Relaxed crystal structures

Zn2TeI2 (I-4m2), relaxed in r2SCAN+rVV10:
{"group": "I-4m2", "cell": {"a": 4.228, "c": 18.484}, "sites": [["Te", "2a", 0, 0, 0], ["Zn", "4f", 0, 0.5, 0.0828], ["I", "4e", 0, 0, 0.3314]]}

Cd2TeI2 (I-4m2), relaxed in r2SCAN+rVV10:
{"group": "I-4m2", "cell": {"a": 4.505, "c": 19.022}, "sites": [["Te", "2a", 0, 0, 0], ["Cd", "4f", 0, 0.5, 0.0875], ["I", "4e", 0, 0, 0.323]]}

Cd7Te6I2 (P-4m2), relaxed in r2SCAN+rVV10:
{"group": "P-4m2", "cell": {"a": 4.58, "c": 25.712}, "sites": [["Cd", "1a", 0, 0, 0], ["Te", "2g", 0, 0.5, 0.0639], ["Cd", "2f", 0.5, 0.5, 0.1278], ["Te", "2g", 0, 0.5, 0.8083], ["Cd", "2e", 0, 0, 0.2556], ["Te", "2g", 0, 0.5, 0.3194], ["Cd", "2f", 0.5, 0.5, 0.3827], ["I", "2g", 0, 0.5, 0.5526]]}

Ge5Te2I2 (P-3m1), relaxed in r2SCAN+rVV10:
{"group": "P-3m1", "cell": {"a": 4.176, "c": 18.208}, "sites": [["Ge", "1a", 0, 0, 0], ["Te", "2d", "1/3", "2/3", 0.0921], ["Ge", "2d", "1/3", "2/3", 0.235], ["Ge", "2d", "1/3", "2/3", 0.7263], ["I", "2d", "1/3", "2/3", 0.5867]]}
